Relaxed structures: V(110) on Nb2C(01−11) (anti-CdI2 structure)

The metal film is strained to fit the substrate, and the learned potential PET-MAD placed it. DFT then relaxed the substrate's upper half and the film's two nearest planes, with the rest of the film rigid.

The interface (20 C, 40 Nb and 56 V atoms), relaxed in r2SCAN+rVV10:
116
Lattice="-4.6904 -5.6613 0 10.9443 -5.6613 0 0 0 26.8454" pbc="T T F"
Nb 4.69 -10.256 5.521
C 3.127 -8.785 5.5
C 6.254 -8.785 5.5
Nb -3.127 -4.595 5.521
Nb 0 -4.595 5.521
Nb 3.127 -4.595 5.521
Nb 6.253 -4.595 5.521
C -1.564 -3.123 5.5
C 1.563 -3.123 5.5
C 4.69 -3.123 5.5
Nb 1.564 -7.304 5.826
Nb 4.691 -7.304 5.826
Nb 7.818 -7.304 5.826
Nb 0 -1.643 5.826
Nb 3.127 -1.643 5.826
Nb 3.127 -8.972 7.8
Nb 6.254 -8.972 7.8
Nb -1.563 -3.311 7.8
Nb 1.564 -3.311 7.8
Nb 4.691 -3.311 7.8
C 1.564 -7.437 7.972
C 4.69 -7.437 7.972
C 7.817 -7.437 7.972
C 0 -1.775 7.972
C 3.127 -1.775 7.972
Nb -3.127 -5.909 8.168
Nb 0 -5.909 8.168
Nb 3.127 -5.909 8.168
Nb 6.254 -5.909 8.168
Nb 9.381 -5.909 8.168
Nb 4.677 -7.661 10.139
Nb 7.806 -7.664 10.136
Nb 1.572 -7.648 10.15
Nb -0.002 -1.994 10.145
Nb 3.139 -1.989 10.149
C -3.128 -6.144 10.34
C 0.005 -6.133 10.341
C 3.135 -6.124 10.333
C 6.258 -6.13 10.324
C 9.376 -6.145 10.343
Nb 4.696 -4.616 10.497
Nb 7.829 -4.618 10.51
Nb 6.259 -10.306 10.622
Nb -1.561 -4.642 10.634
Nb 1.561 -4.627 10.571
Nb -3.131 -6.361 12.524
Nb 9.301 -6.363 12.542
Nb 0.036 -6.342 12.533
Nb 3.139 -6.253 12.535
Nb 6.229 -6.296 12.5
C 4.733 -4.754 12.692
C 7.816 -4.79 12.686
Nb -0.001 -3.245 12.745
Nb 4.725 -8.98 12.76
Nb 1.636 -8.904 12.767
Nb 7.794 -8.946 12.763
Nb 3.175 -3.245 12.77
C 6.292 -10.543 13.182
C -1.559 -4.847 13.234
C 1.538 -4.825 13.152
V 4.799 -5.294 14.76
V 7.717 -4.646 14.784
V 3.855 -7.739 14.904
V -1.239 -6.952 14.853
V 7.024 -6.998 14.95
V 1.747 -6.34 14.894
V 10.056 -6.018 14.943
V -2.964 -5.193 14.921
V -0.086 -4.677 14.902
V -1.872 -2.872 14.916
V 6.058 -9.245 15.014
V 2.524 -3.961 15.003
V 0.871 -2.097 14.995
V 5.403 -2.891 15.056
V 4.495 -9.745 17.017
V 7.417 -8.926 17.041
V 2.437 -8.232 17.035
V 5.377 -7.338 17.029
V 0.422 -6.604 17.026
V 8.314 -6.497 17.021
V 3.326 -5.838 17.004
V -4.459 -5.726 17.032
V 6.257 -4.963 16.966
V 4.211 -3.391 17.047
V -0.66 -2.525 17.017
V 2.24 -1.702 17.01
V -1.549 -4.945 17.063
V 1.321 -4.168 17.059
V 5.923 -9.397 19.091
V 1.009 -8.588 19.091
V 3.913 -7.78 19.091
V -1.001 -6.971 19.091
V 6.816 -6.971 19.091
V 1.902 -6.162 19.091
V 9.72 -6.162 19.091
V -3.011 -5.353 19.091
V 4.806 -5.353 19.091
V -0.108 -4.545 19.091
V 7.709 -4.545 19.091
V 2.796 -3.736 19.091
V -2.118 -2.927 19.091
V 0.786 -2.118 19.091
V 4.471 -9.802 21.195
V 7.374 -8.993 21.195
V 2.461 -8.184 21.195
V 5.364 -7.375 21.195
V 0.451 -6.567 21.195
V 8.268 -6.567 21.195
V -4.463 -5.758 21.195
V 3.354 -5.758 21.195
V -1.56 -4.949 21.195
V 6.258 -4.949 21.195
V 1.344 -4.14 21.195
V 4.248 -3.332 21.195
V -0.666 -2.523 21.195
V 2.237 -1.714 21.195

The substrate's slab alone (20 C and 40 Nb atoms), relaxed in r2SCAN+rVV10:
60
Lattice="-4.6904 -5.6613 0 10.9443 -5.6613 0 0 0 26.8454" pbc="T T F"
Nb 4.69 -10.256 5.521
C 3.127 -8.785 5.5
C 6.254 -8.785 5.5
Nb -3.127 -4.595 5.521
Nb 0 -4.595 5.521
Nb 3.127 -4.595 5.521
Nb 6.253 -4.595 5.521
C -1.564 -3.123 5.5
C 1.563 -3.123 5.5
C 4.69 -3.123 5.5
Nb 1.564 -7.304 5.826
Nb 4.691 -7.304 5.826
Nb 7.818 -7.304 5.826
Nb 0 -1.643 5.826
Nb 3.127 -1.643 5.826
Nb 3.127 -8.972 7.8
Nb 6.254 -8.972 7.8
Nb -1.563 -3.311 7.8
Nb 1.564 -3.311 7.8
Nb 4.691 -3.311 7.8
C 1.564 -7.437 7.972
C 4.69 -7.437 7.972
C 7.817 -7.437 7.972
C 0 -1.775 7.972
C 3.127 -1.775 7.972
Nb -3.127 -5.909 8.168
Nb 0 -5.909 8.168
Nb 3.127 -5.909 8.168
Nb 6.254 -5.909 8.168
Nb 9.381 -5.909 8.168
Nb 1.564 -7.669 10.154
Nb 4.69 -7.669 10.154
Nb 7.817 -7.669 10.154
Nb 0 -2.007 10.154
Nb 3.127 -2.007 10.154
C -3.127 -6.141 10.35
C 0 -6.141 10.35
C 3.127 -6.141 10.35
C 6.254 -6.141 10.35
C 9.381 -6.141 10.35
Nb 6.254 -10.267 10.523
Nb -1.563 -4.605 10.523
Nb 1.564 -4.605 10.523
Nb 4.691 -4.605 10.523
Nb 7.818 -4.605 10.523
Nb -3.127 -6.272 12.498
Nb 0 -6.272 12.498
Nb 3.127 -6.272 12.498
Nb 6.254 -6.272 12.498
Nb 9.381 -6.272 12.498
C 6.255 -10.453 12.825
Nb 4.693 -8.981 12.804
Nb 7.82 -8.981 12.804
C -1.562 -4.791 12.825
C 1.565 -4.791 12.825
C 4.692 -4.791 12.825
C 7.819 -4.791 12.825
Nb 0.002 -3.32 12.804
Nb 3.129 -3.32 12.804
Nb 6.256 -3.32 12.804

The strained film alone (56 V atoms), relaxed in r2SCAN+rVV10:
56
Lattice="-4.6904 -5.6613 0 10.9443 -5.6613 0 0 0 26.8454" pbc="T T F"
V 5.983 -9.573 15.308
V 3.973 -7.956 15.308
V -0.941 -7.147 15.308
V 6.876 -7.147 15.308
V 1.962 -6.338 15.308
V 9.78 -6.338 15.308
V -2.951 -5.53 15.308
V 4.866 -5.53 15.308
V -0.048 -4.721 15.308
V 7.769 -4.721 15.308
V 2.856 -3.912 15.308
V -2.058 -3.103 15.308
V 5.759 -3.103 15.308
V 0.846 -2.295 15.308
V 4.53 -9.978 17.273
V 7.434 -9.169 17.273
V 2.52 -8.361 17.273
V 5.424 -7.552 17.273
V 0.51 -6.743 17.273
V 8.327 -6.743 17.273
V 3.413 -5.934 17.273
V -1.5 -5.126 17.273
V 6.317 -5.126 17.273
V 1.403 -4.317 17.273
V 4.307 -3.508 17.273
V -0.607 -2.699 17.273
V 2.297 -1.891 17.273
V 0.287 -0.273 17.273
V 5.982 -9.573 19.332
V 3.972 -7.956 19.332
V -0.942 -7.147 19.332
V 6.876 -7.147 19.332
V 1.962 -6.338 19.332
V 9.779 -6.338 19.332
V -2.952 -5.53 19.332
V 4.866 -5.53 19.332
V -0.048 -4.721 19.332
V 7.769 -4.721 19.332
V 2.855 -3.912 19.332
V -2.058 -3.103 19.332
V 5.759 -3.103 19.332
V 0.845 -2.295 19.332
V 4.531 -9.978 21.436
V 7.434 -9.169 21.436
V 2.52 -8.36 21.436
V 5.424 -7.552 21.436
V 0.51 -6.743 21.436
V 8.328 -6.743 21.436
V 3.414 -5.934 21.436
V -1.5 -5.125 21.436
V 6.317 -5.125 21.436
V 1.404 -4.316 21.436
V 4.307 -3.508 21.436
V -0.607 -2.699 21.436
V 2.297 -1.89 21.436
V 0.287 -0.273 21.436
